Relaxed crystal structures

OsGa3 (P42/mnm), relaxed in r2SCAN+rVV10:
{"group": "P4_2/mnm", "cell": {"a": 6.468, "c": 6.758}, "sites": [["Os", "4f", 0.1608, 0.1608, 0], ["Ga", "4c", 0, 0.5, 0], ["Ga", "8j", 0.3456, 0.3456, 0.2657]]}
